Relaxed point defects in Pt2Si (I4/mmm)

Each is one defect in a periodic cell, named by the atoms that it adds and removes. Nearby atoms may have rearranged, and its site needn't be the most stable one. Unless it was free, the lattice is the bulk crystal's, which may come from another functional.

Ge in place of one Pt atom (GePt31Si16), relaxed in r2SCAN:
48
Lattice="0 -7.8905 -5.952 -7.8905 0 -5.952 0 7.8905 -5.952" pbc="T T T"
Si -5.841 1.973 -14.809
Pt -5.906 0.006 -13.375
Pt -3.906 1.973 -13.36
Pt -5.906 3.94 -13.375
Si -3.962 -3.938 -11.896
Si -3.929 -0.007 -11.896
Pt -5.949 -7.859 -10.416
Pt -3.953 -5.918 -10.41
Pt -5.949 -3.977 -10.416
Pt -1.977 -3.941 -10.416
Pt -3.945 -1.973 -10.416
Pt -5.913 -0.004 -10.416
Pt -1.941 0.031 -10.416
Pt -3.937 1.973 -10.41
Pt -5.913 3.95 -10.416
Si -5.911 -1.989 -8.937
Si -1.98 -1.956 -8.937
Si -5.921 1.973 -8.934
Si -2.05 1.973 -8.857
Si -5.911 5.935 -8.937
Si -1.98 5.901 -8.937
Pt -1.967 -3.934 -7.457
Pt 0 -1.933 -7.472
Pt -5.923 -0.012 -7.457
Pt -5.923 3.957 -7.457
Pt 0 -5.918 -7.431
Pt -3.945 -1.973 -7.44
Pt -1.984 0.006 -7.423
Pt -3.984 1.973 -7.408
Pt 0 1.973 -7.45
Pt -1.984 3.94 -7.423
Pt -3.945 5.918 -7.44
Si 0 -3.868 -6.023
Si -3.929 -3.938 -5.943
Si -3.962 -0.007 -5.943
Si 0 0.003 -5.946
Si 0 3.942 -5.946
Ge 0 -5.918 -4.464
Pt -1.941 -3.977 -4.464
Pt -3.945 -1.973 -4.464
Pt 0 -1.981 -4.47
Pt -1.977 -0.004 -4.464
Pt 0 1.973 -4.464
Pt 0 5.926 -4.47
Si -1.969 1.973 -2.982
Pt 0 -2.012 -1.52
Pt -1.967 -0.012 -1.505
Si 0 -0.077 -0.071
